Relaxed structures: Cd0.4375Mg0.5625S0.9375Se0.0625/Zn0.5Cd0.5S0.125Se0.625Te0.25 on InP(110)

Each layer is strained to the substrate's lattice, and an alloy is one quasirandom cell.

Bulk Cd0.4375Mg0.5625S0.9375Se0.0625, strained in its (110) plane (7 Cd, 9 Mg, 15 S and 1 Se atoms), relaxed in r2SCAN+rVV10:
32
Lattice="8.3226 0 0 0 11.77 0 0 0 7.979" pbc="T T T"
S 2.087 10.262 0.941
Cd 0.035 0.01 0.997
Cd 4.139 0.018 0.994
S 6.159 4.402 0.99
S 2.132 4.508 0.991
Mg 4.169 5.903 0.973
Cd 8.278 5.862 0.988
Se 6.248 10.195 0.999
S 8.272 1.572 3.008
Cd 2.105 2.947 3.009
Mg 6.237 2.991 3.019
S 4.219 7.292 3.006
Cd 2.107 8.763 3.009
S 4.227 1.514 3.062
S 8.283 7.349 3.068
Mg 6.238 8.716 3.075
S 6.243 4.465 5.006
S 2.083 4.556 4.988
Mg 4.168 5.858 5.01
Mg 8.318 5.856 5.012
S 2.131 10.33 5.037
S 6.164 10.258 4.985
Mg 4.166 11.746 4.986
Cd 8.286 11.71 4.983
S 4.224 1.512 6.907
S 0.008 7.405 6.917
Mg 6.236 8.717 6.898
S 8.274 1.567 6.962
Cd 2.103 2.941 6.959
Mg 6.236 2.957 6.968
S 4.15 7.363 6.964
Mg 2.085 8.775 6.954

Bulk Zn0.5Cd0.5S0.125Se0.625Te0.25, strained in its (110) plane (8 Cd, 2 S, 10 Se, 4 Te and 8 Zn atoms), relaxed in r2SCAN+rVV10:
32
Lattice="8.3226 0 0 0 11.77 0 0 0 8.5015" pbc="T T T"
Se 6.243 10.405 0.94
Te 2.182 4.462 0.97
Zn 4.327 5.947 0.967
Cd 8.159 5.91 1.034
Zn 0.019 11.756 1.026
Se 6.122 4.284 1.07
S 2.072 10.518 1.053
Zn 4.13 11.704 1.1
Se 8.18 1.4 3.046
Cd 2.13 8.842 2.969
Cd 2.129 2.742 3.142
Zn 6.214 2.88 3.13
Se 4.221 7.246 3.051
Cd 6.198 8.977 3.142
Se 4.329 1.287 3.161
Se 8.279 7.407 3.164
Zn 4.295 0.012 5.254
Se 6.242 4.171 5.294
Cd 8.172 5.972 5.349
Te 2.161 10.328 5.3
Cd 8.187 0.113 5.364
Te 2.075 4.35 5.392
Cd 4.308 5.995 5.423
Se 6.141 10.23 5.454
Te 4.179 1.422 7.448
Zn 1.999 2.833 7.475
Zn 6.278 2.973 7.483
Se 8.191 7.535 7.472
Zn 6.153 8.882 7.522
Se 8.274 1.529 7.594
S 4.342 7.387 7.604
Cd 2.2 8.819 7.631

A superlattice of the two layers (30 Cd, 18 Mg, 34 S, 22 Se, 8 Te and 16 Zn atoms), relaxed in r2SCAN:
128
Lattice="8.3226 0 0 0 11.77 0 0 0 32.9611" pbc="T T T"
S 6.174 4.351 0.971
S 2.142 4.466 0.976
Mg 4.21 5.846 0.954
Cd 8.277 5.809 1.032
Se 6.248 10.14 1.025
Cd 0.011 11.759 1.023
S 2.063 10.251 1.12
Cd 4.14 11.708 1.139
Cd 2.1 2.909 3.017
Mg 6.226 2.921 3.013
S 4.216 7.213 3.011
S 8.266 1.531 3.058
S 8.265 7.277 3.125
Mg 6.226 8.642 3.088
Cd 2.093 8.67 3.114
S 4.223 1.479 3.167
S 6.238 4.392 5.016
S 2.084 4.514 5.003
Mg 4.185 5.8 5.026
S 6.167 10.189 4.996
Cd 8.294 11.65 5.026
Mg 8.299 5.784 5.053
S 2.142 10.268 5.118
Mg 4.179 11.678 5.057
S 0.006 7.349 6.944
Mg 6.227 8.659 6.916
S 4.227 1.447 6.967
S 8.267 1.51 7.004
Cd 2.104 2.879 6.959
Mg 6.226 2.901 6.991
S 4.16 7.285 7
Mg 2.099 8.706 7.016
S 6.172 4.326 9.004
S 2.146 4.452 8.968
Mg 4.193 5.822 8.997
Cd 8.286 5.798 8.986
Se 6.248 10.128 8.997
S 2.088 10.191 8.975
Cd 0.037 11.719 9.02
Cd 4.14 11.723 9.034
S 8.275 1.516 11.036
Cd 2.104 2.909 10.986
Mg 6.233 2.925 11.036
S 4.229 7.196 11.04
Cd 2.107 8.659 11.023
S 4.225 1.465 11.095
S 8.271 7.265 11.073
Mg 6.23 8.634 11.059
S 6.165 10.191 12.936
S 2.088 4.506 12.972
Mg 8.311 5.808 13.041
S 2.154 10.26 13.015
Cd 8.296 11.616 12.987
Mg 4.186 11.654 12.978
S 6.251 4.379 13.056
Mg 4.191 5.803 13.078
Cd 2.109 2.744 14.829
S 0.008 7.481 14.863
Mg 6.235 8.769 14.921
S 4.235 1.333 14.959
S 8.263 1.405 15.019
Mg 6.222 2.809 14.97
S 4.189 7.372 15.026
Mg 2.113 8.821 15.002
S 2.086 10.516 16.839
Zn 0.035 0.02 16.911
Zn 4.132 0.01 16.903
Zn 4.294 5.997 16.949
Cd 8.167 5.963 16.913
Se 6.247 10.453 16.86
Te 2.177 4.487 16.974
Se 6.111 4.339 17.053
Cd 2.132 8.927 18.836
Se 4.325 1.311 19.03
Se 8.174 1.424 18.952
Se 4.223 7.332 18.998
Se 8.276 7.484 19.034
Cd 2.122 2.75 19.131
Zn 6.21 2.925 19.084
Cd 6.197 9.072 19.08
Zn 4.288 0.066 21.151
Se 6.248 4.227 21.229
Cd 8.173 6.045 21.22
Te 2.157 10.381 21.192
Cd 8.189 0.17 21.289
Te 2.066 4.411 21.342
Cd 4.305 6.045 21.34
Se 6.138 10.295 21.4
Te 4.17 1.488 23.349
Zn 1.997 2.916 23.439
Zn 6.274 3.032 23.418
Se 8.183 7.578 23.376
Se 8.276 1.597 23.514
S 4.329 7.445 23.519
Cd 2.183 8.878 23.534
Zn 6.151 8.928 23.462
Zn 0.025 0.053 25.438
Zn 4.313 6.014 25.385
Se 6.246 10.47 25.369
Se 6.116 4.352 25.499
Te 2.181 4.514 25.46
Cd 8.161 5.974 25.46
S 2.071 10.579 25.462
Zn 4.131 11.767 25.499
Se 4.225 7.366 27.438
Cd 2.122 8.946 27.417
Se 8.181 1.455 27.467
Zn 6.209 2.924 27.547
Se 4.328 1.324 27.588
Cd 2.133 2.786 27.644
Se 8.268 7.51 27.573
Cd 6.198 9.103 27.614
Zn 4.291 0.103 29.724
Se 6.235 4.242 29.679
Cd 8.169 6.028 29.714
Cd 4.303 6.058 29.747
Cd 8.195 0.218 29.811
Te 2.157 10.409 29.772
Te 2.075 4.428 29.875
Se 6.151 10.315 29.957
Te 4.166 1.593 31.868
Zn 6.28 3.131 31.922
Se 8.186 7.454 31.927
Zn 6.147 8.824 31.944
Se 8.296 1.723 31.98
S 4.314 7.364 31.962
Cd 2.173 8.77 32.016
Zn 2.012 3.077 32.079
